Relaxed structures: P42/mnm MgF2(100) on Pm-3m CsHgF3(100)

3 cells of MgF2(100) on 2 of CsHgF3(100), with [010] along [010]; the film is strained by +0.7% and −0.3% in the plane and −0.1% along its normal. The learned potential PET-MAD placed the film on the substrate, for up to three pairs of terminations. DFT then relaxed up to 6 Å on each side of the interface, with the rest of the substrate held and the rest of the film rigid, and the same atoms of each slab alone.

The interface (10 Cs, 78 F, 10 Hg and 24 Mg atoms), relaxed in r2SCAN+rVV10:
122
Lattice="4.5725 0 0 0 9.145 0 0 0 53.76" pbc="T T F"
F 2.279 2.288 6.705
F 2.279 6.86 6.705
Cs 4.567 4.571 6.916
Cs 4.567 9.143 6.916
Hg 2.284 2.289 8.949
Hg 2.284 6.862 8.949
F 2.279 0.001 9.001
F 4.57 2.275 8.999
F 2.279 4.574 9.001
F 4.57 6.847 8.999
F 2.284 2.283 11.24
F 2.284 6.856 11.24
Cs 4.569 4.569 11.289
Cs 4.569 9.142 11.289
F 2.286 0 13.527
F 0 2.286 13.527
Hg 2.286 2.286 13.527
F 2.286 4.572 13.527
F 0 6.859 13.527
Hg 2.286 6.859 13.527
Cs 0 0 15.813
F 2.286 2.286 15.813
Cs 0 4.572 15.813
F 2.286 6.859 15.813
F 2.286 0 18.099
F 0 2.286 18.099
Hg 2.286 2.286 18.099
F 2.286 4.572 18.099
F 0 6.859 18.099
Hg 2.286 6.859 18.099
Cs 0 0 20.386
F 2.286 2.286 20.386
Cs 0 4.572 20.386
F 2.286 6.859 20.386
F 2.286 0 22.672
F 0 2.286 22.672
Hg 2.286 2.286 22.672
F 2.286 4.572 22.672
F 0 6.859 22.672
Hg 2.286 6.859 22.672
Cs 4.556 0.002 24.847
Cs 4.561 4.574 24.943
F 2.316 2.348 24.965
F 2.315 6.804 24.962
F 2.253 0.003 26.55
F 2.24 4.579 26.877
Hg 2.283 2.183 27.231
Hg 2.279 6.968 27.228
F 0.129 1.829 27.997
F 0.127 7.335 27.996
F 2.93 0.013 29.143
F 2.84 3.098 29.218
F 2.837 6.068 29.22
Mg 3.939 1.517 29.853
Mg 3.937 7.652 29.851
Mg 3.787 4.584 30.044
F 0.398 0.011 30.67
F 0.338 3.09 30.688
F 0.337 6.079 30.688
F 2.637 1.556 31.393
F 2.636 7.612 31.392
F 2.572 4.584 31.49
Mg 1.669 0.011 32.186
Mg 1.608 3.039 32.24
Mg 1.608 6.129 32.239
F 0.667 1.519 33.072
F 0.639 4.584 33.081
F 0.667 7.649 33.072
F 2.964 0.012 33.664
F 2.952 3.055 33.678
F 2.952 6.114 33.678
Mg 3.896 1.536 34.541
Mg 3.896 4.585 34.541
Mg 3.896 7.633 34.541
F 0.231 0.009 35.438
F 0.231 3.057 35.438
F 0.231 6.106 35.438
F 2.517 1.536 35.937
F 2.517 4.584 35.937
F 2.517 7.633 35.937
Mg 1.61 0.014 36.832
Mg 1.61 3.063 36.832
Mg 1.61 6.111 36.832
F 0.701 1.541 37.728
F 0.701 4.589 37.728
F 0.701 7.637 37.728
F 2.99 0.015 38.226
F 2.99 3.063 38.226
F 2.99 6.112 38.226
Mg 3.896 1.536 39.124
Mg 3.896 4.585 39.124
Mg 3.896 7.633 39.124
F 0.231 0.009 40.021
F 0.231 3.057 40.021
F 0.231 6.106 40.021
F 2.517 1.536 40.52
F 2.517 4.584 40.52
F 2.517 7.633 40.52
Mg 1.61 0.014 41.415
Mg 1.61 3.063 41.415
Mg 1.61 6.111 41.415
F 0.691 1.537 42.308
F 0.691 4.585 42.308
F 0.691 7.634 42.308
F 2.97 0.013 42.839
F 2.97 3.061 42.839
F 2.97 6.109 42.839
Mg 3.898 1.537 43.722
Mg 3.898 4.585 43.722
Mg 3.898 7.633 43.722
F 0.273 0.012 44.594
F 0.273 3.061 44.594
F 0.273 6.109 44.594
F 2.621 1.538 45.213
F 2.621 4.586 45.213
F 2.621 7.634 45.213
Mg 1.551 0.012 46.059
Mg 1.551 3.061 46.059
Mg 1.551 6.109 46.059
F 0.945 1.536 47.03
F 0.945 4.584 47.03
F 0.945 7.633 47.03

The strained slab of P42/mnm MgF2(100) alone (48 F and 24 Mg atoms), relaxed in r2SCAN+rVV10:
72
Lattice="4.5725 0 0 0 9.145 0 0 0 32" pbc="T T F"
F 3.214 0.014 6.966
F 3.215 3.062 6.967
F 3.214 6.111 6.967
Mg 3.833 1.538 7.919
Mg 3.833 4.586 7.919
Mg 3.833 7.635 7.919
F 0.335 0.014 8.761
F 0.334 3.062 8.76
F 0.335 6.111 8.76
F 2.562 1.538 9.387
F 2.561 4.587 9.387
F 2.561 7.635 9.387
Mg 1.611 0.014 10.249
Mg 1.611 3.062 10.249
Mg 1.611 6.111 10.249
F 0.681 1.538 11.136
F 0.681 4.587 11.136
F 0.681 7.635 11.136
F 2.969 0.015 11.676
F 2.969 3.063 11.675
F 2.969 6.112 11.675
Mg 3.892 1.539 12.564
Mg 3.892 4.588 12.564
Mg 3.892 7.636 12.564
F 0.227 0.011 13.46
F 0.227 3.06 13.46
F 0.227 6.108 13.46
F 2.513 1.539 13.959
F 2.513 4.587 13.959
F 2.513 7.636 13.959
Mg 1.606 0.017 14.854
Mg 1.606 3.065 14.854
Mg 1.606 6.114 14.854
F 0.697 1.543 15.75
F 0.697 4.592 15.75
F 0.697 7.64 15.75
F 2.986 0.018 16.248
F 2.986 3.066 16.248
F 2.986 6.114 16.248
Mg 3.892 1.539 17.147
Mg 3.892 4.588 17.147
Mg 3.892 7.636 17.147
F 0.227 0.011 18.043
F 0.227 3.06 18.043
F 0.227 6.108 18.043
F 2.513 1.539 18.542
F 2.513 4.587 18.542
F 2.513 7.636 18.542
Mg 1.606 0.017 19.437
Mg 1.606 3.065 19.437
Mg 1.606 6.114 19.437
F 0.686 1.54 20.33
F 0.686 4.588 20.33
F 0.686 7.636 20.33
F 2.966 0.015 20.861
F 2.966 3.064 20.861
F 2.966 6.112 20.861
Mg 3.894 1.539 21.745
Mg 3.894 4.588 21.745
Mg 3.894 7.636 21.745
F 0.269 0.015 22.616
F 0.269 3.063 22.616
F 0.269 6.112 22.616
F 2.617 1.54 23.236
F 2.617 4.589 23.236
F 2.617 7.637 23.236
Mg 1.547 0.015 24.081
Mg 1.547 3.063 24.081
Mg 1.547 6.112 24.081
F 0.941 1.539 25.052
F 0.941 4.587 25.052
F 0.941 7.635 25.052

The interface (10 Cs, 78 F, 10 Hg and 24 Mg atoms), relaxed in r2SCAN+rVV10:
122
Lattice="4.5725 0 0 0 9.145 0 0 0 56" pbc="T T F"
F 2.281 0 7.566
Hg 2.282 2.286 7.554
F 4.571 2.28 7.571
F 2.281 4.573 7.566
Hg 2.282 6.859 7.554
F 4.571 6.853 7.571
Cs 4.569 4.569 9.809
Cs 4.569 9.142 9.809
F 2.284 2.28 9.874
F 2.284 6.853 9.874
F 2.286 0 12.146
F 0 2.286 12.146
Hg 2.286 2.286 12.146
F 2.286 4.572 12.146
F 0 6.859 12.146
Hg 2.286 6.859 12.146
Cs 0 0 14.432
F 2.286 2.286 14.432
Cs 0 4.572 14.432
F 2.286 6.859 14.432
F 2.286 0 16.718
F 0 2.286 16.718
Hg 2.286 2.286 16.718
F 2.286 4.572 16.718
F 0 6.859 16.718
Hg 2.286 6.859 16.718
Cs 0 0 19.005
F 2.286 2.286 19.005
Cs 0 4.572 19.005
F 2.286 6.859 19.005
F 2.286 0 21.291
F 0 2.286 21.291
Hg 2.286 2.286 21.291
F 2.286 4.572 21.291
F 0 6.859 21.291
Hg 2.286 6.859 21.291
F 2.263 2.271 23.595
Cs 4.558 4.602 23.561
F 2.281 6.858 23.556
Cs 4.559 9.098 23.563
F 4.553 2.269 25.56
Hg 2.259 2.268 25.789
F 2.216 4.706 25.892
Hg 2.266 6.843 25.913
F 2.21 8.98 25.933
F 4.546 6.845 26.027
F 2.361 2.273 27.897
Cs 4.456 0.086 28.145
Cs 4.465 4.434 28.102
F 3.321 6.793 29.368
F 1.405 5.091 30.365
F 1.386 8.431 30.379
F 1.397 2.179 30.461
Mg 2.272 6.763 30.972
Mg 2.121 0.674 31.429
Mg 2.123 3.693 31.416
F 3.237 2.184 32.128
F 3.243 5.193 32.054
F 3.239 8.32 32.061
F 0.922 6.756 32.653
F 0.865 0.688 32.848
F 0.867 3.679 32.839
Mg 4.505 5.268 33.56
Mg 4.505 8.243 33.563
Mg 4.452 2.185 33.682
F 3.517 0.636 34.48
F 3.519 3.732 34.48
F 3.553 6.755 34.464
F 1.256 5.241 35.034
F 1.255 8.271 35.035
F 1.247 2.185 35.077
Mg 2.186 0.66 35.924
Mg 2.186 3.708 35.924
Mg 2.186 6.757 35.924
F 3.093 2.181 36.82
F 3.093 5.229 36.82
F 3.093 8.277 36.82
F 0.807 0.659 37.319
F 0.807 3.708 37.319
F 0.807 6.756 37.319
Mg 4.472 2.186 38.214
Mg 4.472 5.234 38.214
Mg 4.472 8.283 38.214
F 3.563 0.664 39.11
F 3.563 3.712 39.11
F 3.563 6.761 39.11
F 1.279 2.187 39.608
F 1.279 5.235 39.608
F 1.279 8.283 39.608
Mg 2.186 0.66 40.507
Mg 2.186 3.708 40.507
Mg 2.186 6.757 40.507
F 3.093 2.181 41.403
F 3.093 5.229 41.403
F 3.093 8.277 41.403
F 0.807 0.659 41.902
F 0.807 3.708 41.902
F 0.807 6.756 41.902
Mg 4.472 2.186 42.797
Mg 4.472 5.234 42.797
Mg 4.472 8.283 42.797
F 3.553 0.66 43.69
F 3.553 3.709 43.69
F 3.553 6.757 43.69
F 1.259 2.184 44.221
F 1.259 5.233 44.221
F 1.259 8.281 44.221
Mg 2.187 0.66 45.105
Mg 2.187 3.708 45.105
Mg 2.187 6.757 45.105
F 3.135 2.184 45.976
F 3.135 5.232 45.976
F 3.135 8.281 45.976
F 0.91 0.661 46.596
F 0.91 3.709 46.596
F 0.91 6.758 46.596
Mg 4.413 2.184 47.441
Mg 4.413 5.232 47.441
Mg 4.413 8.281 47.441
F 3.807 0.659 48.412
F 3.807 3.708 48.412
F 3.807 6.756 48.412
